Relaxed structures: amorphous Ti62Ge33Zr5 oxide

A learned potential made each cell by melting and quenching, and DFT then relaxed it at 0 K.

A cell of the glass, with its volume free (Ge11O68Ti21Zr2), relaxed in r2SCAN+rVV10:
102
Lattice="10.7416 0 0 0 10.7416 0 0 0 10.7416" pbc="T T T"
O 8.726 4.75 0.065
Ti 7.667 8.935 0.086
Ti 7.16 3.855 0.229
O 9.498 1.087 0.263
O 1.171 10.513 0.443
O 8.28 7.165 0.486
O 0.339 7.713 0.492
O 5.844 7.973 0.61
Ge 2.567 5.232 0.734
O 3.165 8.804 0.83
Ge 4.751 1.318 0.863
O 5.713 2.775 1.013
Ge 0.025 0.709 1.38
O 3.162 1.352 1.504
Ti 1.697 8.069 1.624
Ge 4.731 8.97 1.571
O 7.858 9.798 1.636
O 5.4 10.601 1.558
O 3.404 3.962 1.669
O 6.992 4.69 2.019
Ti 8.391 6.08 1.991
O 2.034 6.276 2.042
O 0.645 2.204 2.054
O 10.141 5.834 2.223
Ti 2.325 2.561 2.575
Ti 5.226 4.115 2.568
O 10.23 10.415 2.682
O 4.618 8.207 3.1
Ge 8.504 10.57 3.092
O 1.41 8.665 3.269
O 8.493 1.582 3.359
O 5.163 2.619 3.489
O 7.971 7.02 3.453
Ti 0.327 5.224 3.654
O 4.733 5.338 3.738
O 1.748 4.009 3.823
O 2.8 1.795 4.188
O 9.713 4.145 4.166
O 7.654 9.806 4.443
O 4.527 10.426 4.537
Ti 4.893 1.39 4.845
Ti 9.325 2.484 4.777
O 9.799 8.578 4.796
Ti 4.489 8.619 4.886
O 0.552 6.38 5.023
Ti 0.826 8.461 5
Ti 8.143 7.826 5.137
O 0.411 2.184 5.157
O 5.926 7.304 5.273
O 6.631 1.319 5.386
Ti 2.255 3.039 5.456
Ti 5.175 5.655 5.526
O 2.862 7.989 5.468
O 6.447 4.421 5.643
O 9.444 0.544 5.819
O 3.23 4.745 5.942
O 1.33 10.144 5.972
Ti 7.658 0.076 6.238
O 3.975 2.213 6.243
O 8.929 6.569 6.211
O 8.556 2.93 6.371
Ti 0.403 0.814 6.507
O 4.633 9.006 6.783
O 7.471 8.998 6.767
Ge 10.578 6.358 6.9
O 0.638 7.938 6.91
Ge 7.158 3.703 7.074
O 1.674 2.3 7.154
O 0.656 4.87 7.42
O 5.937 0.171 7.472
O 4.988 5.881 7.507
Zr 2.709 8.598 7.543
Ge 3.317 5.345 7.623
O 5.958 2.754 7.981
Ti 6.019 9.05 8.042
O 8.231 0.805 8.104
O 7.948 4.894 8.096
Zr 3.61 1.951 8.216
O 2.481 6.719 8.215
O 2.868 10.708 8.327
O 10.739 0.55 8.443
O 3.125 3.924 8.636
O 9.906 6.77 8.782
Ti 1.055 3.669 8.905
Ti 6.528 1.106 8.952
O 10.134 3.057 9.006
O 6.955 7.514 9.029
O 4.483 8.297 9.029
O 1.243 9.07 9.074
Ge 9.339 1.539 9.317
Ge 1.475 0.174 9.47
Ti 8.183 6.009 9.458
O 1.937 1.961 9.634
Ge 10.559 8.197 9.658
O 6.596 10.048 9.687
O 4.776 1.284 9.834
O 9.195 9.268 9.845
O 7.666 2.308 9.938
Ti 5.252 6.895 9.876
O 6.353 5.212 10.094
O 1.283 4.631 10.467
O 3.851 6.028 10.626

A cell of the glass, with its volume free (Ge11O66Ti21Zr), relaxed in r2SCAN+rVV10:
99
Lattice="10.7173 0 0 0 10.7173 0 0 0 10.7173" pbc="T T T"
Ti 2.729 7.31 0.076
O 9.227 9.121 0.495
Ge 7.411 5.928 0.598
O 8.081 0.982 0.702
Ti 2.195 3.208 0.76
O 0.448 3.674 0.797
O 9.16 5.718 0.795
O 6.489 4.466 0.981
O 0.944 10.206 0.993
Ge 7.865 10.004 1.142
O 2.382 1.503 1.231
Ti 7.246 2.61 1.236
O 1.504 6.518 1.335
Ti 4.205 0.826 1.415
O 5.628 1.924 1.419
Ti 4.751 5.759 1.676
O 6.413 6.901 1.683
O 4.019 7.405 1.759
O 3.506 4.016 1.856
O 4.668 9.954 2.055
Ti 1.042 0.329 2.646
O 7.216 9.446 2.644
Ti 5.553 8.523 2.695
O 8.014 2.55 2.813
Ti 0.514 6.426 2.831
O 10.041 10.43 3.228
O 3.738 1.544 3.322
O 10.653 4.8 3.282
O 9.633 7.562 3.414
O 2.051 9.843 3.404
O 0.869 2.055 3.496
Ti 3.947 3.534 3.647
O 4.565 5.546 3.574
O 5.732 3.364 3.7
O 7.964 5.073 3.683
O 1.576 6.89 4.167
O 4.518 8.404 4.236
Ti 7.456 3.449 4.298
Ge 8.31 6.653 4.318
O 6.715 7.38 4.251
Ge 0.378 3.474 4.376
O 2.279 4.211 4.418
Ge 9.905 9.175 4.397
Ge 4.008 0.957 4.967
O 9.341 2.887 5.003
Ti 5.18 6.535 5.023
Zr 2.569 8.535 5.033
O 5.611 0.372 5.333
O 3.97 2.662 5.507
O 8.538 8.923 5.451
O 0.55 9.066 5.485
O 3.501 6.728 5.849
O 2.927 10.576 5.752
O 5.815 5.127 5.904
Ti 2.175 5.342 5.932
O 9.081 6.401 5.859
O 6.75 2.792 6.038
O 0.437 4.213 6.048
O 8.219 0.65 6.297
O 0.391 1.044 6.264
Ge 9.546 1.768 6.374
Ti 6.495 1.063 6.763
Ti 5.06 3.531 6.814
O 0.973 6.324 6.916
Ti 8.475 8.016 7.065
Ti 1.348 10.431 7.109
O 3.22 4.458 7.18
O 6.758 7.265 7.171
O 2.315 8.657 7.205
Ti 9.98 5.296 7.322
O 5.171 2.058 7.759
O 8.214 4.88 7.792
O 9.454 2.602 7.91
O 5.502 10.098 8.023
O 9.785 7.153 8.085
Ge 6.802 5.815 8.186
Ti 0.986 7.736 8.222
O 0.188 9.497 8.217
O 8.235 9.282 8.349
O 2.376 0.391 8.427
O 5.38 4.785 8.447
O 7.35 1.065 8.856
O 10.652 4.873 9.024
Ti 3.5 4.978 9.021
O 2.41 6.439 9.037
Ti 3.848 10.242 9.041
Ge 6.892 10.042 9.1
Ge 8.92 1.745 9.375
O 7.091 6.588 9.745
O 10.24 0.755 9.809
O 2.816 3.522 9.822
O 3.554 8.757 10.045
O 1.015 8.091 10.074
O 4.336 0.62 10.31
Ti 10.695 9.727 10.324
O 8.625 3.22 10.408
Ge 9.962 4.456 10.546
O 4.069 5.796 10.654
O 6.562 9.528 10.711

A cell of the glass, with its volume free (Ge11O66Ti20Zr2), relaxed in r2SCAN+rVV10:
99
Lattice="10.8912 0 0 0 10.8912 0 0 0 10.8912" pbc="T T T"
O 8.336 1.793 0.039
O 2.806 1.343 0.093
O 9.508 5.528 0.076
O 3.83 9.95 0.134
O 5.943 8.3 0.45
Ti 4.207 2.574 0.515
O 0.408 2.007 0.557
O 0.048 7.491 0.599
O 4.513 4.579 0.698
Ti 5.411 10.321 0.733
O 0.474 10.076 0.841
O 5.25 1.198 1.147
O 7.44 4.058 1.095
Ti 9.122 6.993 1.221
O 1.027 4.931 1.31
O 7.705 10.337 1.474
Ti 0.45 0.772 1.794
O 7.363 6.661 1.916
O 2.453 8.313 1.901
Ge 5.966 7.742 2.194
Ti 0.648 8.721 2.152
O 3.7 3.057 2.391
Ge 4.284 4.875 2.429
O 4.518 6.767 2.363
O 9.487 8.52 2.433
O 5.241 9.435 2.433
O 9.552 5.614 2.639
Ti 7.629 4.715 2.694
O 9.789 0.603 2.869
Ti 0.469 5.388 3.027
Ti 8.642 10.116 3.102
O 5.843 4.706 3.229
O 1.302 1.518 3.325
O 2.795 5.408 3.297
Ti 2.869 7.338 3.294
O 0.906 9.962 3.399
O 0.93 7.118 3.462
O 8.149 3.193 3.639
Ti 2.993 2.063 3.818
O 6.488 7.99 3.978
O 4.112 0.69 4.147
O 7.283 10.65 4.192
Zr 5.387 10.126 4.332
O 0.382 4.425 4.56
O 3.694 8.426 4.631
Ti 0.164 0.278 4.737
O 7.636 5.327 4.971
O 9.853 9.607 4.998
Ge 7.478 3.571 5.196
O 2.659 2.888 5.322
Ti 6.873 6.898 5.407
O 5.88 2.932 5.503
O 9.738 1.191 5.608
O 1.49 0.478 5.954
Ge 0.683 4.653 6.252
O 5.276 6.739 6.296
O 8.177 7.694 6.279
Ge 4.226 8.13 6.315
O 5.336 9.542 6.335
O 1.983 5.768 6.64
Ge 9.209 9.067 6.562
O 8.299 3.13 6.677
Ge 2.126 1.888 6.837
Ti 8.602 1.258 7.034
O 0.859 3.122 7.127
O 10.122 5.085 7.149
O 8.089 10.298 7.184
O 3.844 1.849 7.268
Ti 5.408 2.648 7.255
O 2.889 8.19 7.402
O 6.621 1.247 7.692
O 10.366 8.689 7.772
O 5.159 4.287 7.942
Ge 2.222 6.713 8.117
Ti 6.113 10.259 8.117
O 9.664 1.786 8.333
Ti 9.696 3.668 8.258
O 6.413 8.47 8.541
O 4.387 10.528 8.542
O 1.787 1.284 8.635
O 8.216 4.003 9.217
O 3.486 6.16 9.175
O 0.84 6.803 9.182
O 1.667 9.526 9.391
O 0.257 3.959 9.569
Ti 4.719 4.921 9.598
Ti 2.921 10.736 9.62
Zr 10.754 8.824 9.75
O 3.059 3.526 9.927
O 6.229 5.938 9.873
O 9.458 10.328 9.89
Ti 1.544 2.537 9.978
Ge 6.811 7.567 9.97
O 6.576 10.636 10.027
O 5.668 2.938 10.078
Ge 7.374 3.174 10.501
O 8.482 7.827 10.489
Ti 0.32 5.549 10.652
Ge 8.159 0.086 10.769

A cell of the glass, with its volume free (Ge11O68Ti21Zr2), relaxed in r2SCAN+rVV10:
102
Lattice="11.0091 0 0 0 11.0091 0 0 0 11.0091" pbc="T T T"
O 10.625 3.675 0.04
Ti 10.388 10.721 0.138
Ge 11.003 7.648 0.328
O 8.078 5.008 0.457
O 4.747 0.773 0.561
O 10.284 6.109 0.796
Ti 6.228 5.192 0.922
Ti 5.742 8.072 0.85
O 5.178 3.569 1.02
O 7.173 9.177 0.954
O 0.215 0.849 1.2
O 0.744 8.836 1.348
Ti 0.179 4.107 1.758
O 1.6 5.224 1.827
O 7.016 6.685 1.916
O 9.417 10.504 1.93
Ge 4.073 0.643 2.178
Ti 8.819 6.038 2.166
O 2.787 10.509 2.214
Ge 8.322 9.224 2.281
O 4.911 5.597 2.42
O 9.339 7.798 2.353
O 3.589 2.286 2.616
O 5.219 8.227 2.653
O 0.847 2.75 2.817
O 6.911 4.097 2.826
Ti 1.832 9.078 2.808
O 9.844 4.697 2.862
Ti 4.926 3.793 3.06
O 2.631 7.448 3.079
Zr 10.608 0.826 3.172
O 9.07 2.067 3.349
O 5.218 0.1 3.391
Ge 2.251 5.785 3.354
Ti 6.149 6.483 3.699
O 7.462 9.576 3.79
O 3.179 4.344 3.874
O 0.609 9.767 3.898
Ti 2.278 2.532 4.123
Ti 7.658 2.893 4.132
O 8.001 6.217 4.085
Ti 5.292 9.34 4.161
O 5.67 2.628 4.305
O 0.986 5.851 4.574
O 0.98 1.221 4.716
O 5.486 5.143 4.82
O 3.642 9.326 4.907
O 9.7 10.747 4.953
O 7.329 1.196 5.121
O 3.458 1.48 5.096
O 5.967 7.741 5.07
O 9.963 7.757 5.171
Ge 7.945 10.544 5.315
Ti 5.278 1.097 5.385
Ti 9.073 6.234 5.617
O 1.538 3.406 5.713
O 8.086 3.799 5.659
Ti 10.82 9.233 5.694
O 5.991 10.278 5.725
O 1.404 8.325 5.841
O 3.473 6.621 5.976
Ge 0.93 4.995 6.09
O 10.207 4.932 6.368
Ge 4.768 5.484 6.413
Ti 3.099 8.326 6.377
Ti 1.018 1.611 6.564
O 8.225 9.479 6.695
O 3.914 4.122 7.04
O 0.961 10.747 7.03
O 5.13 1.605 7.126
O 10.471 2.25 7.086
O 8.348 6.905 7.067
Zr 6.575 8.185 7.104
Ti 8.909 3.156 7.23
O 5.866 6.278 7.446
O 1.452 5.741 7.592
O 4.689 8.869 7.667
O 7.951 1.716 7.799
O 2.247 2.036 7.836
O 10.599 8.471 7.763
Ge 3.895 2.594 7.878
O 2.205 8.557 8.215
Ti 0.837 7.186 8.484
Ge 1.72 10.255 8.559
O 8.843 4.056 8.797
Ti 9.087 7.98 8.782
O 3.306 10.919 8.95
O 7.341 8.294 9.004
O 10.005 6.413 9.192
Ti 4.777 9.909 9.217
O 6.274 10.908 9.179
Ge 7.615 1.021 9.36
O 4.24 2.885 9.564
O 0.706 10.446 9.908
O 9.043 0.418 10.132
O 1.266 7.141 10.227
Ti 9.502 4.845 10.273
O 6.944 2.265 10.424
O 9.774 8.667 10.538
Ge 5.248 2.282 10.828
O 4.632 8.986 10.772
O 5.593 6.431 10.88

A cell of the glass, with its volume free (Ge11O66Ti21Zr), relaxed in r2SCAN+rVV10:
99
Lattice="10.6286 0 0 0 10.6286 0 0 0 10.6286" pbc="T T T"
O 10.264 0.132 0.055
Ti 6.606 5.14 0.26
O 5.279 8.876 0.332
O 0.034 7.982 0.449
Ge 7.034 8.396 0.405
O 1.124 2.623 0.492
Ge 3.889 3.258 0.618
O 5.56 3.623 0.578
Zr 9.655 2.03 0.816
O 5.655 0.714 1.092
O 7.121 6.818 1.343
Ti 0.171 9.435 1.446
O 1.261 0.525 1.759
O 9.681 3.662 1.922
Ti 0.263 5.182 1.932
O 1.818 6.199 2.06
O 7.021 9.227 2.075
O 3.213 3.27 2.212
O 7.224 4.611 2.237
Ti 5.167 9.889 2.2
O 8.279 1.399 2.389
O 9.71 6.4 2.442
O 9.462 9.62 2.537
O 4.184 8.348 2.646
O 1.623 8.886 2.771
O 3.823 0.452 2.936
Ti 8.028 6.191 3.035
Ti 2.781 7.283 3.1
Ge 2.18 10.553 3.141
Ge 7.93 10.421 3.16
Ti 7.835 3.164 3.323
O 3.831 5.598 3.601
O 0.881 4.283 3.675
O 6.137 10.612 3.712
Ti 2.791 3.987 3.807
O 6.266 2.588 3.904
O 8.587 4.765 4.28
O 7.913 7.491 4.341
O 1.364 0.5 4.53
Ti 4.993 1.348 4.56
O 9.097 2.385 4.679
O 3.524 2.53 4.749
O 2.315 7.171 4.945
O 8.478 10.253 4.877
Ti 10.196 4.246 5.164
Ti 4.178 5.983 5.444
O 3.797 10.295 5.429
Ge 8.707 8.602 5.45
O 4.895 7.706 5.616
O 10.424 8.288 5.645
O 2.706 4.656 5.684
O 5.496 4.829 5.698
O 0.686 2.765 5.998
O 0.102 5.702 5.971
Ti 1.906 0.079 6.225
O 5.707 1.268 6.213
Ti 9.699 1.758 6.258
Ti 1.092 7.24 6.316
Ge 4.054 8.926 6.508
O 0.066 0.199 6.755
Ti 2.439 3.187 6.79
O 2.261 8.926 6.865
O 9.203 3.568 6.965
O 2.761 1.372 7.078
O 8.016 8.605 7.079
O 7.157 5.912 7.287
O 4.047 6.015 7.391
Ti 5.711 4.901 7.547
Ge 5.369 1.995 7.74
O 4.212 3.328 7.697
O 8.839 1.284 7.947
O 6.648 3.228 7.95
Ge 7.952 7.195 8.116
O 1.691 4.046 8.242
O 1.582 6.704 8.171
O 4.658 8.982 8.177
O 9.502 6.516 8.534
Ti 8.477 3.139 8.574
Ti 10.225 0.002 8.67
O 10.575 8.896 8.653
O 5.631 0.79 8.949
O 1.161 0.907 8.915
Ti 3.371 5.781 9.084
O 5.21 5.422 9.438
Ti 0.273 7.191 9.404
O 10.021 3.125 9.601
O 7.055 7.345 9.589
Ge 3.963 8.823 9.781
Ge 1.037 3.89 9.862
O 7.857 4.582 9.863
O 3.262 7.248 10.092
O 7.708 9.858 10.199
Ge 6.701 0.701 10.341
O 3.488 1.822 10.343
O 7.915 1.977 10.3
O 2.873 4.47 10.392
Ti 1.956 0.895 10.536
O 2.739 9.832 10.478
O 0.418 5.394 10.592

A cell of the glass, with its volume free (Ge11O66Ti20Zr2), relaxed in r2SCAN+rVV10:
99
Lattice="10.7359 0 0 0 10.7359 0 0 0 10.7359" pbc="T T T"
O 4.513 6.975 0.233
Ti 1.142 5.503 0.275
O 2.34 0.413 0.427
O 0.512 7.164 0.74
Ge 10.063 8.443 0.673
O 10.345 1.59 0.926
Ti 9.603 3.516 0.96
O 7.845 3.572 1.016
O 4.874 1.278 1.085
Ti 6.223 2.689 1.068
O 5.26 4.226 1.213
O 5.352 9.445 1.163
O 2.612 5.398 1.32
O 8.456 8.257 1.399
Ge 4.727 7.931 1.738
Ge 3.257 1.028 1.753
O 0.396 4.562 1.823
O 2.674 2.646 2.002
O 0.297 9.454 1.955
Ge 10.293 0.326 2.197
O 8.593 0.051 2.4
O 3.172 8.122 2.437
O 6.038 7.108 2.557
Ti 2.251 4.183 2.693
Ge 7.702 7.639 2.843
O 6.696 2.12 2.856
O 9.235 3.682 2.955
O 2.949 0.157 3.242
O 8.743 6.395 3.384
O 0.159 1.27 3.504
Ti 1.717 8.492 3.554
O 5.48 10.272 3.611
O 0.93 6.921 3.718
Zr 7.313 0.244 3.849
Ge 7.767 3.241 3.781
Zr 10.314 5.344 3.921
O 0.857 3.684 4.001
O 7.609 8.822 4.182
O 3.189 4.198 4.356
O 6.676 4.412 4.406
O 0.781 9.651 4.639
Ti 4.106 10.414 4.672
O 8.261 1.877 4.828
Ge 0.686 0.609 5.04
O 3.125 8.765 4.999
Ti 1.916 3.589 5.464
O 8.959 4.667 5.452
O 1.946 1.72 5.555
O 4.558 1.072 5.75
O 0.627 5.244 5.895
O 6.627 6.834 5.852
O 7.508 10.602 5.926
Ti 6.895 8.66 6.015
Ti 7.05 5.132 6.068
O 10.243 0.588 6.316
O 5.161 9.234 6.259
O 3.362 6.462 6.519
Ge 8.614 1.126 6.563
O 5.553 4.321 6.8
Ge 3.387 8.443 6.802
Ti 9.769 4.369 7.079
O 1.563 7.956 7.139
O 8.316 2.725 7.294
O 0.332 3.091 7.311
O 2.584 4.235 7.322
Ge 4.151 5.125 7.358
Ti 1.398 6.238 7.383
O 8.102 8.477 7.379
O 2.981 10.182 7.449
Ti 4.441 0.791 7.55
O 8.092 5.165 7.814
O 6.166 1.26 8.067
O 10.443 5.772 8.144
O 4.317 7.985 8.3
O 8.752 0.434 8.411
O 3.348 1.952 8.396
Ti 1.689 2.824 8.558
Ti 8.467 9.3 8.933
O 0.955 1.013 9.019
Ti 7.325 2.293 8.981
O 4.407 5.448 9.06
O 2.011 6.267 9.297
Ti 8.789 6.015 9.384
Ti 2.516 10.479 9.463
O 4.401 10.596 9.454
Ge 3.388 7.35 9.618
O 6.226 3.537 9.697
O 9.333 7.75 9.711
O 6.917 9.408 9.696
Ti 10.051 1.035 9.799
O 9.221 2.657 9.755
O 1.36 3.758 9.989
O 2.372 8.795 9.986
O 7.171 6.074 10.255
Ti 5.63 5.189 10.433
O 9.844 9.97 10.389
O 7.07 1.269 10.626
O 9.76 5.07 10.596
Ti 5.795 10.571 10.592
